Relaxed point defects in KYTe2 (R-3m)

Each is one defect in a periodic cell, named by the atoms that it adds and removes. Nearby atoms may have rearranged, and its site needn't be the most stable one. Unless it was free, the lattice is the bulk crystal's, which may come from another functional.

One Te vacancy (K16Te31Y16), relaxed in r2SCAN+rVV10:
63
Lattice="8.9286 -5.155 -8.1017 0 10.3099 -8.1017 17.8573 10.3099 -8.1017" pbc="T T T"
Te 22.34 12.898 -21.965
Y 22.327 10.321 -20.254
Y 20.102 14.175 -20.254
Y 17.857 10.31 -20.249
Te 20.091 11.6 -18.535
Te 24.571 11.632 -18.538
Te 22.359 15.463 -18.538
K 17.857 5.155 -16.201
K 15.623 9.02 -16.2
K 20.092 9.02 -16.2
K 13.393 12.887 -16.201
K 17.857 12.89 -16.2
Te 8.929 2.573 -13.879
Te 13.375 2.588 -13.863
Te 17.857 2.577 -13.867
Te 6.693 6.446 -13.879
Te 11.164 6.446 -13.879
Te 15.623 6.442 -13.865
Te 20.091 6.442 -13.865
Te 8.929 10.289 -13.863
Te 13.39 10.309 -13.865
Te 17.857 10.31 -13.867
Te 11.16 14.177 -13.867
Te 15.624 14.179 -13.865
Y 8.929 0.004 -12.153
Y 13.388 0.011 -12.152
Y 6.744 3.894 -12.167
Y 11.113 3.894 -12.167
Y 15.613 3.865 -12.152
Y 4.468 7.73 -12.153
Y 8.929 7.677 -12.167
Y 13.389 7.73 -12.153
Y 6.704 11.588 -12.152
Y 11.154 11.588 -12.152
Y 17.857 7.731 -12.15
Y 15.624 11.599 -12.15
Te 11.144 1.323 -10.436
Te 15.623 1.29 -10.433
Te 13.355 5.153 -10.436
Te 17.857 5.15 -10.438
Te 6.717 8.989 -10.436
Te 11.14 8.989 -10.436
Te 15.622 9.019 -10.436
Te 20.093 9.019 -10.436
Te 8.929 12.885 -10.433
Te 13.389 12.89 -10.438
Te 17.857 12.891 -10.436
K 6.697 -1.276 -8.109
K 11.16 -1.276 -8.109
K 4.464 2.577 -8.1
K 8.929 2.629 -8.134
K 2.243 6.438 -8.109
K 6.741 6.418 -8.134
K 11.116 6.418 -8.134
K 15.614 6.438 -8.109
K 4.475 10.303 -8.109
K 13.382 10.303 -8.109
K 17.857 10.31 -8.107
Te 4.467 -0.001 -5.763
Te 2.233 3.869 -5.763
Te 6.697 3.867 -5.766
Y 2.234 1.29 -4.048
Te 4.469 2.58 -2.337
